Relaxed structures from a DFT study of these cases:
- N on O's site with added H near the interface of amorphous Al2O3 on bixbyite In2O3(001)
- N on O's site near the interface of amorphous Al2O3 on bixbyite In2O3(001)

They can include metastable forms and reference structures, such as a clean host or a free molecule. Learned potentials proposed many of the starting structures, and made any amorphous part.

A periodic cell (Al44HIn48NO137, charge +1, net moment 1 μB), relaxed in r2SCAN:
231
Lattice="10.1571 0 0 0 10.1571 0 0 0 26.5713" pbc="T T T"
O 6.511 4.059 0.101
O 1.972 4.533 0.264
O 3.892 9.486 0.338
In 2.689 7.784 0.936
In 0.222 9.843 1.049
In 7.888 2.714 1.1
In 0.095 4.981 1.064
In 7.608 7.771 1.131
In 5.302 0.59 1.236
In 2.716 2.803 1.222
In 5.355 5.451 1.247
O 9.327 1.258 2.075
O 1.21 6.456 2.127
O 6.321 9.117 2.126
O 4.214 4.049 2.214
O 4.017 6.812 2.328
O 1.732 9.187 2.397
O 3.678 1.358 2.533
O 8.752 4.153 2.466
O 6.802 6.357 2.514
O 9.084 8.676 2.456
O 6.519 1.762 2.611
O 1.386 3.653 2.67
In 7.84 0.142 3.303
In 2.667 5.267 3.294
In 0.496 7.785 3.63
In 4.934 2.699 3.744
In 9.99 2.693 3.656
In 5.531 7.782 3.653
In 2.677 0.178 3.968
In 7.81 5.249 4.039
O 4.022 8.755 4.742
O 8.758 1.29 4.85
O 1.365 1.727 4.81
O 6.457 3.707 4.81
O 9.122 6.836 4.79
O 6.81 9.216 4.845
O 3.673 4.169 4.889
O 1.75 6.382 4.866
O 9.224 4.056 5.242
O 6.338 6.467 5.226
O 1.265 9.134 5.192
O 4.116 1.363 5.266
In 0.173 0.521 6.193
In 2.701 2.735 6.195
In 7.795 2.719 6.196
In 5.236 4.93 6.21
In 0.174 5.616 6.194
In 2.691 7.811 6.187
In 7.774 7.805 6.192
In 5.251 9.993 6.185
O 6.364 1.386 7.164
O 1.284 4.081 7.18
O 4.125 6.478 7.181
O 9.209 9.146 7.169
O 6.822 4.157 7.536
O 8.755 6.393 7.547
O 3.669 9.23 7.528
O 1.732 1.314 7.554
O 9.13 1.756 7.617
O 1.358 6.854 7.624
O 6.438 8.78 7.621
O 4.037 3.705 7.653
In 7.792 0.186 8.373
In 2.703 5.296 8.384
In 0.502 2.743 8.713
In 5.604 2.743 8.72
In 4.889 7.817 8.73
In 9.976 7.816 8.741
In 2.694 0.192 9.062
In 7.787 5.275 9.068
O 6.441 6.854 9.834
O 6.85 1.323 9.911
O 4.061 1.759 9.863
O 9.129 3.688 9.859
O 1.712 4.218 9.94
O 1.356 8.79 9.861
O 3.65 6.408 9.962
O 8.752 9.251 9.951
O 1.284 1.432 10.313
O 6.38 4.089 10.291
O 9.219 6.463 10.323
O 4.111 9.176 10.303
In 5.302 0.528 11.203
In 2.722 2.808 11.189
In 7.79 2.743 11.273
In 0.136 4.9 11.287
In 5.271 5.636 11.259
In 2.693 7.837 11.293
In 7.777 7.802 11.274
In 0.152 10.056 11.284
O 4.176 4.029 12.175
O 6.34 9.145 12.21
O 9.16 1.385 12.381
O 1.227 6.455 12.37
H 2.887 0.619 12.467
O 3.621 1.259 12.631
O 6.391 1.818 12.622
O 8.759 4.132 12.636
O 6.819 6.385 12.607
N 1.824 9.405 12.629
O 1.377 3.649 12.696
O 4.035 6.856 12.683
O 9.196 8.761 12.675
In 7.7 0.12 13.428
In 2.734 5.268 13.376
In 4.962 2.785 13.85
In 10.022 2.734 13.9
In 0.328 7.594 13.889
In 5.52 7.728 13.928
In 7.823 5.271 14.154
In 2.455 10.051 14.579
O 3.708 4.144 14.802
O 8.823 6.942 14.922
O 6.958 8.965 14.888
O 0.998 1.395 15.141
O 6.687 3.558 15.1
O 4.17 8.972 15.067
O 8.616 1.096 15.223
O 5.719 1.253 15.202
O 6.024 6.089 15.234
O 9.316 4.134 15.319
O 2.09 6.271 15.251
O 0.954 8.844 15.472
Al 7.196 1.978 15.799
Al 7.943 8.07 15.988
Al 4.779 0.1 16.119
Al 10.016 0.19 16.148
O 3.269 1.05 16.308
Al 6.022 4.729 16.303
Al 3.021 4.864 16.293
O 1.551 3.832 16.43
Al 10.151 4.718 16.741
Al 1.639 7.195 16.746
Al 1.865 2.059 16.772
O 9.063 9.051 16.984
O 4.603 4.053 17.112
O 0.065 6.446 17.213
O 7.463 4.841 17.407
O 7.004 7.546 17.361
O 0.576 1.052 17.577
O 7.259 2.038 17.556
O 5.587 9.867 17.593
O 2.822 6.056 17.651
O 1.435 8.458 18.027
O 9.737 3.885 18.336
Al 7.977 3.419 18.449
Al 7.58 6.289 18.424
Al 9.834 8.132 18.404
O 2.431 2.754 18.473
Al 4.155 3.178 18.579
Al 5.834 8.261 18.604
Al 6.494 0.787 18.737
O 4.114 7.964 18.962
Al 0.737 0.692 19.321
O 4.984 1.778 19.372
Al 1.08 3.574 19.376
Al 3.332 6.188 19.419
O 6.196 6.572 19.417
Al 2.581 8.695 19.359
O 8.884 6.939 19.465
O 6.8 9.38 19.622
O 9.729 9.517 19.645
O 6.901 3.896 19.728
O 4.271 4.544 19.667
O 2.441 0.247 19.765
O 7.703 1.439 20.02
O 0.3 2.184 20.205
O 1.865 4.872 20.258
O 2.087 7.308 20.307
Al 5.934 5.305 20.619
Al 8.217 9.825 20.686
Al 3.933 0.997 20.782
Al 6.495 2.558 20.933
O 4.281 6.255 21.219
Al 8.563 6.775 21.279
Al 3.697 4.226 21.44
O 3.103 2.467 21.514
Al 9.284 2.268 21.61
O 5.546 1.214 21.734
O 7.307 5.664 21.744
Al 1.657 6.157 21.659
O 5.449 3.934 21.802
O 7.894 8.363 21.814
O 3.739 9.49 21.77
O 9.159 0.535 22.031
O 10.048 6.107 22.016
O 7.769 2.949 22.105
Al 3.991 7.714 22.203
O 0.161 3.39 22.536
O 2.503 4.672 22.7
Al 1.841 2.851 22.831
O 1.491 0.968 22.934
O 2.4 7.351 22.867
Al 6.944 4.233 23.097
Al 2.934 10.15 23.202
Al 0.009 0.071 23.407
Al 9.954 4.955 23.425
Al 6.946 8.29 23.361
Al 5.736 1.184 23.484
O 5.221 7.741 23.494
O 0.113 8.566 23.95
O 6.907 10.021 23.986
O 4.11 0.925 24.114
O 6.175 2.731 24.161
O 8.431 4.661 24.183
O 6.126 5.395 24.169
O 7.954 7.364 24.442
Al 1.759 7.711 24.547
O 1.691 3.142 24.61
O 0.862 5.872 24.568
O 2.495 9.36 24.661
O 9.506 1.061 24.782
Al 4.838 6.37 24.89
Al 2.342 4.874 25.149
O 4.122 4.598 25.309
Al 7.487 5.781 25.281
Al 7.936 0.363 25.374
O 3.143 6.823 25.448
Al 9.452 7.771 25.394
Al 0.486 2.256 25.575
Al 5.287 3.288 25.571
Al 3.241 0.485 25.746
O 6.027 6.753 26.287
O 0.883 8.078 26.321
O 8.618 9.155 26.3
O 4.239 2.023 26.424
O 1.609 1.178 26.529
O 6.958 1.193 26.512
O 9.61 3.241 26.548
O 8.799 6.345 26.548

A periodic cell (Al44HIn48NO137, charge +2), relaxed in r2SCAN:
231
Lattice="10.1571 0 0 0 10.1571 0 0 0 26.5713" pbc="T T T"
O 6.641 4.101 0.05
O 2.07 4.527 0.162
O 3.898 9.393 0.314
In 2.655 7.727 0.923
In 0.145 4.955 1.009
In 7.923 2.696 1.125
In 0.215 9.785 1.057
In 5.292 0.521 1.246
In 2.74 2.758 1.183
In 5.308 5.41 1.19
In 7.609 7.72 1.162
O 9.326 1.222 2.064
O 1.215 6.407 2.101
O 6.316 9.073 2.139
O 4.234 3.988 2.193
O 3.998 6.768 2.317
O 1.733 9.128 2.405
O 3.679 1.3 2.532
O 8.792 4.138 2.455
O 6.765 6.296 2.5
O 9.086 8.637 2.466
O 6.525 1.725 2.594
O 1.394 3.621 2.59
In 7.84 0.11 3.312
In 2.677 5.217 3.287
In 10.007 2.669 3.643
In 0.505 7.736 3.632
In 4.938 2.643 3.737
In 5.515 7.729 3.664
In 2.679 0.132 3.977
In 7.808 5.209 4.022
O 8.765 1.264 4.842
O 1.371 1.7 4.791
O 6.466 3.652 4.798
O 1.749 6.34 4.85
O 9.126 6.793 4.773
O 4.024 8.709 4.802
O 6.802 9.18 4.839
O 3.672 4.108 4.866
O 9.23 4.019 5.228
O 6.343 6.423 5.223
O 1.274 9.101 5.207
O 4.116 1.31 5.275
In 0.167 0.497 6.191
In 2.703 2.696 6.196
In 7.805 2.689 6.206
In 5.246 4.858 6.186
In 0.171 5.571 6.193
In 2.668 7.771 6.21
In 7.794 7.777 6.167
In 5.263 9.964 6.208
O 4.1 6.395 7.12
O 6.369 1.354 7.178
O 1.284 4.038 7.184
O 9.201 9.123 7.158
O 1.737 1.272 7.536
O 6.822 4.128 7.537
O 8.748 6.359 7.532
O 9.143 1.733 7.621
O 4.04 3.665 7.647
O 1.353 6.801 7.619
O 6.457 8.738 7.602
O 3.721 9.159 7.689
In 7.794 0.176 8.394
In 2.69 5.235 8.404
In 4.956 7.646 8.599
In 0.515 2.718 8.735
In 5.6 2.725 8.748
In 9.953 7.783 8.731
In 2.648 0.192 9.085
In 7.793 5.251 9.076
O 6.429 6.846 9.84
O 1.339 8.745 9.815
O 6.852 1.331 9.927
O 4.061 1.731 9.897
O 9.138 3.676 9.854
O 3.658 6.48 9.911
O 8.747 9.229 9.943
O 1.744 4.163 9.979
O 1.266 1.397 10.314
O 6.378 4.098 10.297
O 9.205 6.443 10.319
O 3.739 9.434 10.858
In 5.329 0.68 11.339
In 2.698 2.701 11.331
In 7.82 2.761 11.288
In 0.132 4.859 11.303
In 5.261 5.632 11.3
In 2.511 7.668 11.294
In 7.764 7.804 11.287
In 0.13 10.033 11.301
H 3.214 9.888 11.557
O 4.142 4.055 12.173
O 6.333 9.192 12.173
O 9.181 1.397 12.375
O 1.175 6.365 12.388
O 6.803 6.412 12.616
O 6.463 1.896 12.665
O 8.758 4.151 12.662
O 3.998 6.861 12.666
O 9.13 8.762 12.684
N 1.627 9.21 12.675
O 3.632 1.345 12.84
O 1.366 3.626 12.753
In 7.703 0.16 13.446
In 2.714 5.255 13.417
In 4.921 2.786 13.874
In 0.432 7.718 13.898
In 5.474 7.777 13.925
In 9.988 2.754 13.952
In 7.872 5.338 14.181
In 2.514 0.111 14.322
O 3.858 4.324 14.85
O 8.911 7.006 14.922
O 6.96 8.978 14.853
O 4.144 9.091 15.004
O 1.037 1.463 15.147
O 6.71 3.611 15.084
O 8.661 1.15 15.211
O 5.787 1.291 15.186
O 2.076 6.334 15.249
O 6.093 6.182 15.255
O 9.351 4.197 15.376
O 1.086 8.942 15.518
Al 7.24 2.041 15.795
Al 7.961 8.11 15.954
Al 4.752 0.207 16.075
Al 10.106 0.213 16.146
O 3.316 1.216 16.3
Al 5.993 4.761 16.255
Al 3.072 4.988 16.32
O 1.621 3.933 16.466
Al 1.694 7.364 16.703
Al 1.883 2.139 16.789
Al 0.059 4.809 16.778
O 9.082 9.093 16.947
O 4.618 4.118 17.168
O 0.151 6.538 17.268
O 7 7.638 17.348
O 7.447 4.898 17.38
O 5.62 9.995 17.529
O 0.583 1.124 17.583
O 7.308 2.115 17.557
O 3.009 6.265 17.605
O 1.407 8.577 18.032
Al 7.998 3.517 18.434
O 9.769 3.985 18.392
Al 7.434 6.325 18.395
Al 9.809 8.137 18.362
O 2.401 2.824 18.54
Al 5.84 8.441 18.487
Al 4.126 3.238 18.608
Al 6.515 0.877 18.709
O 4.157 8.229 18.962
Al 0.701 0.716 19.316
Al 3.768 6.426 19.312
O 5.922 6.514 19.252
Al 2.553 8.767 19.334
O 4.99 1.843 19.393
O 8.737 6.966 19.443
Al 1.067 3.591 19.49
O 6.805 9.434 19.578
O 6.89 3.952 19.719
O 4.174 4.595 19.72
O 9.704 9.519 19.652
O 2.403 0.294 19.8
O 7.684 1.47 20.029
O 2.171 7.251 20.14
O 0.25 2.186 20.238
Al 5.866 5.294 20.614
O 1.787 4.715 20.659
Al 8.189 9.872 20.671
Al 3.913 1.014 20.777
Al 6.468 2.572 20.908
O 4.356 6.349 21.217
Al 8.462 6.821 21.25
O 3.071 2.431 21.544
Al 3.593 4.226 21.497
Al 1.513 6.308 21.466
O 5.534 1.207 21.732
Al 9.281 2.29 21.658
O 7.198 5.733 21.745
O 5.408 3.929 21.788
O 7.834 8.405 21.808
O 3.709 9.48 21.774
O 9.954 6.156 21.967
O 9.108 0.553 22.058
O 7.755 3.001 22.082
Al 3.962 7.729 22.215
O 0.181 3.387 22.625
O 2.321 7.299 22.765
Al 1.873 2.793 22.919
O 1.446 0.924 22.951
Al 6.851 4.217 23.074
O 2.79 4.472 23.083
Al 2.9 10.138 23.192
Al 10.12 0.04 23.407
Al 9.88 4.973 23.387
Al 6.931 8.309 23.365
Al 5.7 1.167 23.474
O 5.193 7.783 23.527
O 0.056 8.524 23.941
O 6.878 10.02 24.009
O 4.083 0.885 24.125
O 6.144 2.72 24.146
O 8.332 4.685 24.138
O 5.975 5.357 24.202
O 0.841 5.81 24.51
O 7.879 7.317 24.451
Al 1.704 7.631 24.491
O 2.486 9.273 24.621
O 1.729 2.982 24.696
O 9.483 1.01 24.813
Al 4.853 6.546 24.902
Al 2.424 4.771 24.951
Al 7.431 5.704 25.349
O 3.131 6.747 25.328
Al 7.905 0.346 25.396
Al 9.395 7.739 25.39
Al 0.488 2.16 25.601
O 4.223 4.541 25.58
Al 3.227 0.396 25.736
Al 5.386 3.169 25.658
O 6.018 6.776 26.3
O 0.86 8.015 26.297
O 8.576 9.125 26.317
O 4.264 1.937 26.445
O 6.922 1.248 26.485
O 9.653 3.218 26.545
O 8.787 6.307 26.543
O 1.607 1.077 26.562

A periodic cell (Al44HIn48NO137, charge +2), relaxed in r2SCAN:
231
Lattice="10.1571 0 0 0 10.1571 0 0 0 26.5713" pbc="T T T"
O 6.651 4.103 0.052
O 2.08 4.53 0.166
O 3.896 9.385 0.321
In 2.644 7.733 0.936
In 0.144 4.953 1.016
In 7.926 2.698 1.14
In 0.207 9.793 1.056
In 2.737 2.755 1.186
In 5.296 5.407 1.177
In 7.607 7.72 1.158
In 5.283 0.522 1.262
O 9.327 1.229 2.077
O 1.203 6.408 2.106
O 6.321 9.078 2.131
O 4.229 3.987 2.195
O 3.99 6.759 2.298
O 1.718 9.136 2.404
O 3.665 1.305 2.54
O 8.793 4.144 2.465
O 6.756 6.294 2.489
O 9.079 8.642 2.459
O 6.517 1.728 2.603
O 1.393 3.613 2.603
In 7.837 0.112 3.318
In 2.674 5.22 3.291
In 0.488 7.75 3.634
In 5.51 7.731 3.644
In 4.926 2.658 3.748
In 10.006 2.677 3.671
In 2.66 0.141 3.983
In 7.793 5.217 4.024
O 4.006 8.713 4.729
O 8.761 1.267 4.848
O 6.446 3.674 4.802
O 1.739 6.359 4.838
O 9.101 6.814 4.775
O 6.794 9.18 4.837
O 1.359 1.71 4.86
O 3.667 4.133 4.881
O 9.214 4.03 5.239
O 6.325 6.432 5.214
O 1.249 9.115 5.208
O 4.095 1.327 5.274
In 0.149 0.492 6.224
In 2.714 2.705 6.222
In 7.769 2.69 6.191
In 5.231 4.901 6.219
In 0.153 5.611 6.175
In 2.68 7.773 6.189
In 7.751 7.776 6.194
In 5.243 9.956 6.179
O 1.293 4.089 7.132
O 6.342 1.358 7.159
O 4.112 6.448 7.185
O 9.173 9.127 7.177
O 6.813 4.126 7.539
O 8.735 6.359 7.536
O 3.646 9.215 7.504
O 9.104 1.737 7.619
O 1.342 6.816 7.614
O 6.408 8.743 7.611
O 1.676 1.34 7.695
O 4.033 3.676 7.657
In 7.737 0.16 8.393
In 2.699 5.267 8.406
In 0.439 2.843 8.623
In 4.862 7.797 8.74
In 9.951 7.775 8.738
In 5.599 2.713 8.753
In 2.729 0.154 9.072
In 7.764 5.257 9.081
O 6.409 6.833 9.831
O 1.309 8.8 9.818
O 6.807 1.289 9.931
O 4.043 1.766 9.902
O 9.13 3.655 9.871
O 1.699 4.078 9.924
O 8.682 9.18 9.937
O 3.606 6.392 9.971
O 6.376 4.081 10.298
O 9.196 6.425 10.319
O 4.101 9.162 10.297
O 1.533 1.197 10.74
In 5.205 0.547 11.32
In 7.778 2.719 11.287
In 2.818 2.857 11.313
In 0.139 4.88 11.318
In 5.269 5.649 11.287
In 2.66 7.847 11.309
In 7.703 7.767 11.296
In 10.15 9.887 11.332
H 1.977 0.71 11.476
O 4.206 4.103 12.224
O 6.279 9.143 12.233
O 9.156 1.351 12.351
O 1.218 6.424 12.352
O 6.41 1.834 12.63
O 6.812 6.361 12.63
O 1.398 3.677 12.737
O 8.769 4.108 12.656
O 4.036 6.897 12.684
O 9.041 8.7 12.713
N 1.65 9.243 12.652
O 3.636 1.346 12.82
In 2.737 5.32 13.425
In 7.639 0.158 13.458
In 10.016 2.736 13.918
In 4.936 2.766 13.882
In 0.424 7.727 13.864
In 5.495 7.768 13.958
In 7.893 5.313 14.181
In 2.543 0.099 14.306
O 3.867 4.32 14.846
O 8.936 6.979 14.932
O 6.969 8.967 14.891
O 4.151 9.084 15.029
O 1.06 1.456 15.129
O 6.724 3.595 15.084
O 8.68 1.14 15.199
O 5.82 1.27 15.187
O 6.117 6.169 15.272
O 2.1 6.326 15.257
O 9.371 4.169 15.369
O 1.092 8.928 15.492
Al 7.27 2.032 15.799
Al 7.988 8.09 15.96
Al 4.768 0.204 16.084
Al 10.119 0.207 16.128
O 3.343 1.23 16.297
Al 6.009 4.744 16.259
Al 3.087 4.978 16.32
O 1.635 3.927 16.469
Al 1.708 7.354 16.697
Al 1.899 2.135 16.778
Al 0.07 4.798 16.772
O 9.107 9.083 16.944
O 4.633 4.104 17.169
O 0.169 6.527 17.272
O 7.464 4.885 17.383
O 7.024 7.631 17.358
O 5.629 9.99 17.541
O 0.6 1.117 17.569
O 7.327 2.105 17.561
O 3.024 6.255 17.607
O 1.427 8.574 18.017
Al 8.014 3.508 18.44
O 9.782 3.977 18.391
Al 7.45 6.313 18.4
Al 9.828 8.128 18.359
O 2.412 2.816 18.542
Al 5.858 8.432 18.491
Al 4.136 3.229 18.608
Al 6.529 0.87 18.714
O 4.174 8.22 18.968
Al 0.716 0.714 19.304
Al 3.777 6.418 19.31
O 5.938 6.506 19.256
Al 2.567 8.763 19.324
O 5.004 1.84 19.398
O 8.753 6.957 19.447
Al 1.079 3.587 19.488
O 6.822 9.428 19.582
O 9.723 9.514 19.646
O 6.905 3.948 19.724
O 4.186 4.588 19.72
O 2.417 0.289 19.792
O 7.698 1.467 20.034
O 2.176 7.25 20.134
O 0.261 2.18 20.234
Al 5.875 5.288 20.615
O 1.797 4.712 20.657
Al 8.209 9.866 20.668
Al 3.919 1.01 20.776
Al 6.476 2.567 20.91
O 4.361 6.344 21.216
Al 8.469 6.814 21.251
O 3.076 2.426 21.545
Al 3.599 4.222 21.497
Al 1.516 6.306 21.46
O 5.54 1.202 21.733
Al 9.285 2.287 21.652
O 5.414 3.924 21.79
O 7.201 5.731 21.753
O 7.85 8.402 21.808
O 3.712 9.48 21.773
O 9.959 6.149 21.967
O 9.119 0.549 22.057
O 7.76 2.996 22.087
Al 3.964 7.728 22.206
O 0.185 3.383 22.623
O 2.324 7.297 22.758
Al 1.879 2.792 22.922
O 1.453 0.923 22.962
Al 6.85 4.211 23.078
O 2.8 4.467 23.085
Al 2.906 10.134 23.194
Al 10.125 0.04 23.411
Al 9.881 4.967 23.387
Al 6.945 8.312 23.36
Al 5.704 1.163 23.473
O 5.204 7.791 23.515
O 0.06 8.524 23.942
O 6.885 10.02 24.01
O 4.088 0.88 24.13
O 6.149 2.715 24.149
O 8.33 4.684 24.14
O 5.961 5.349 24.213
O 0.844 5.807 24.509
O 7.88 7.314 24.451
Al 1.707 7.622 24.486
O 2.499 9.26 24.62
O 1.73 2.987 24.699
O 9.484 1.014 24.814
Al 2.436 4.775 24.95
Al 4.867 6.579 24.891
O 3.141 6.724 25.305
Al 7.905 0.354 25.399
Al 7.431 5.698 25.355
Al 9.397 7.737 25.39
Al 0.491 2.163 25.601
O 4.227 4.509 25.602
Al 3.229 0.388 25.739
Al 5.405 3.142 25.674
O 6.02 6.782 26.296
O 0.866 8.009 26.293
O 8.579 9.13 26.314
O 6.918 1.262 26.485
O 4.265 1.923 26.454
O 8.788 6.307 26.543
O 1.608 1.073 26.558
O 9.658 3.218 26.553

A periodic cell (Al44HIn48NO137, charge +2), relaxed in r2SCAN:
231
Lattice="10.1571 0 0 0 10.1571 0 0 0 26.5713" pbc="T T T"
O 6.666 4.121 0.042
O 2.139 4.53 0.153
O 3.915 9.377 0.306
In 2.653 7.739 0.943
In 0.17 4.957 1.013
In 7.944 2.709 1.138
In 0.217 9.794 1.058
In 2.759 2.747 1.192
In 5.311 5.416 1.191
In 7.626 7.724 1.172
In 5.295 0.519 1.262
O 9.333 1.235 2.054
O 1.221 6.413 2.096
O 6.335 9.083 2.131
O 4.251 3.982 2.188
O 4.003 6.763 2.301
O 1.735 9.137 2.392
O 3.688 1.303 2.529
O 8.807 4.157 2.453
O 6.771 6.3 2.493
O 9.097 8.648 2.462
O 6.535 1.735 2.588
O 1.4 3.635 2.567
In 7.85 0.12 3.323
In 2.691 5.225 3.294
In 0.505 7.748 3.643
In 10.018 2.688 3.654
In 5.529 7.739 3.659
In 4.952 2.66 3.752
In 2.684 0.145 3.978
In 7.815 5.226 4.032
O 4.023 8.719 4.73
O 8.78 1.281 4.833
O 1.383 1.722 4.785
O 6.471 3.681 4.8
O 1.753 6.355 4.841
O 9.122 6.812 4.779
O 6.81 9.188 4.837
O 3.684 4.136 4.868
O 9.24 4.037 5.224
O 6.346 6.44 5.215
O 1.27 9.117 5.184
O 4.121 1.334 5.258
In 0.18 0.507 6.195
In 2.713 2.714 6.206
In 7.806 2.706 6.202
In 5.245 4.91 6.216
In 0.174 5.594 6.204
In 2.695 7.786 6.193
In 7.777 7.785 6.199
In 5.257 9.971 6.194
O 6.37 1.372 7.153
O 1.293 4.063 7.176
O 4.127 6.457 7.178
O 9.212 9.131 7.156
O 1.735 1.296 7.54
O 6.831 4.144 7.532
O 8.758 6.375 7.539
O 3.667 9.216 7.516
O 9.14 1.744 7.606
O 4.047 3.691 7.641
O 1.358 6.835 7.612
O 6.439 8.762 7.616
In 7.796 0.177 8.375
In 2.706 5.278 8.4
In 0.504 2.731 8.723
In 5.609 2.732 8.729
In 4.884 7.807 8.736
In 9.979 7.804 8.746
In 2.692 0.181 9.063
In 7.787 5.268 9.076
O 6.436 6.846 9.831
O 6.851 1.32 9.905
O 4.053 1.757 9.86
O 9.131 3.685 9.859
O 1.714 4.191 9.942
O 1.36 8.779 9.854
O 8.761 9.245 9.938
O 3.646 6.407 9.968
O 1.276 1.412 10.304
O 6.377 4.087 10.293
O 9.212 6.458 10.316
O 4.112 9.171 10.289
In 5.29 0.534 11.201
In 2.705 2.777 11.218
In 7.8 2.746 11.276
In 0.141 4.898 11.293
In 5.268 5.631 11.273
In 2.688 7.848 11.313
In 7.758 7.806 11.263
In 0.164 10.044 11.308
O 4.161 4.021 12.181
O 6.316 9.151 12.206
O 1.233 6.424 12.347
H 2.908 0.507 12.421
O 9.166 1.399 12.384
O 3.582 1.213 12.629
O 6.386 1.829 12.603
O 6.821 6.39 12.61
O 9.119 8.782 12.648
O 1.387 3.635 12.723
O 8.768 4.141 12.651
O 4.04 6.861 12.689
N 1.742 9.303 12.694
In 7.684 0.149 13.418
In 2.716 5.277 13.394
In 4.988 2.835 13.832
In 0.414 7.744 13.809
In 10.01 2.752 13.921
In 5.514 7.761 13.926
In 7.895 5.338 14.166
In 2.448 10.112 14.546
O 3.819 4.264 14.825
O 8.917 7.018 14.899
O 6.958 8.995 14.878
O 6.724 3.6 15.073
O 4.169 9.039 15.062
O 8.63 1.125 15.221
O 5.735 1.318 15.181
O 1.006 1.44 15.173
O 6.104 6.157 15.252
O 2.103 6.304 15.265
O 9.359 4.179 15.363
O 1.001 8.882 15.54
Al 7.221 2.024 15.793
Al 7.964 8.098 15.954
Al 4.77 0.187 16.087
Al 10.036 0.219 16.17
O 3.278 1.128 16.332
Al 6.015 4.748 16.259
Al 3.065 4.964 16.303
O 1.615 3.904 16.474
Al 1.663 7.309 16.712
Al 1.864 2.115 16.804
Al 0.05 4.777 16.777
O 9.051 9.086 16.984
O 4.625 4.098 17.151
O 0.121 6.505 17.272
O 6.998 7.613 17.346
O 7.459 4.877 17.385
O 5.64 9.984 17.535
O 0.558 1.11 17.603
O 7.295 2.104 17.555
O 2.984 6.218 17.623
O 1.398 8.542 18.03
Al 7.998 3.494 18.443
O 9.768 3.955 18.395
Al 7.443 6.308 18.397
Al 9.801 8.125 18.375
O 2.406 2.803 18.543
Al 5.847 8.42 18.492
Al 4.13 3.231 18.601
Al 6.518 0.865 18.716
O 4.156 8.207 18.947
Al 0.698 0.704 19.334
Al 3.75 6.407 19.311
O 5.937 6.508 19.262
Al 2.551 8.751 19.32
O 4.99 1.834 19.389
Al 1.07 3.577 19.49
O 8.738 6.953 19.454
O 6.804 9.424 19.589
O 6.891 3.948 19.724
O 4.178 4.584 19.715
O 9.708 9.505 19.669
O 2.403 0.277 19.793
O 7.689 1.468 20.026
O 2.173 7.245 20.148
O 0.257 2.177 20.254
Al 5.865 5.291 20.616
O 1.787 4.707 20.653
Al 8.192 9.865 20.676
Al 3.911 1.005 20.771
Al 6.469 2.569 20.909
O 4.352 6.338 21.216
Al 8.458 6.809 21.259
O 3.07 2.422 21.541
Al 3.592 4.217 21.489
Al 1.509 6.297 21.47
O 5.537 1.2 21.727
Al 9.279 2.289 21.667
O 5.404 3.922 21.789
O 7.185 5.731 21.764
O 7.844 8.4 21.811
O 3.707 9.478 21.769
O 9.949 6.143 21.974
O 9.103 0.552 22.065
O 7.752 3.002 22.083
Al 3.954 7.726 22.201
O 0.176 3.381 22.638
O 2.316 7.296 22.763
Al 1.873 2.788 22.918
O 1.446 0.918 22.956
Al 6.834 4.213 23.079
O 2.788 4.47 23.071
Al 2.901 10.131 23.191
Al 10.118 0.039 23.412
Al 9.867 4.965 23.398
Al 6.945 8.319 23.363
Al 5.701 1.163 23.467
O 5.202 7.803 23.507
O 0.051 8.523 23.942
O 6.885 10.026 24.011
O 4.087 0.876 24.122
O 6.147 2.716 24.139
O 8.309 4.689 24.142
O 5.926 5.343 24.229
O 0.843 5.796 24.513
O 7.867 7.311 24.455
Al 1.702 7.621 24.494
O 2.498 9.258 24.619
O 1.743 2.983 24.693
O 9.488 1.019 24.815
Al 2.443 4.775 24.926
Al 4.873 6.62 24.893
O 3.147 6.714 25.294
Al 7.906 0.366 25.399
Al 7.421 5.691 25.375
Al 9.388 7.742 25.392
Al 0.504 2.162 25.6
O 4.236 4.482 25.588
Al 3.237 0.385 25.736
Al 5.436 3.114 25.687
O 6.018 6.79 26.301
O 0.868 8.003 26.285
O 8.575 9.14 26.314
O 4.274 1.913 26.45
O 6.912 1.301 26.459
O 9.679 3.236 26.541
O 8.79 6.312 26.544
O 1.619 1.071 26.555
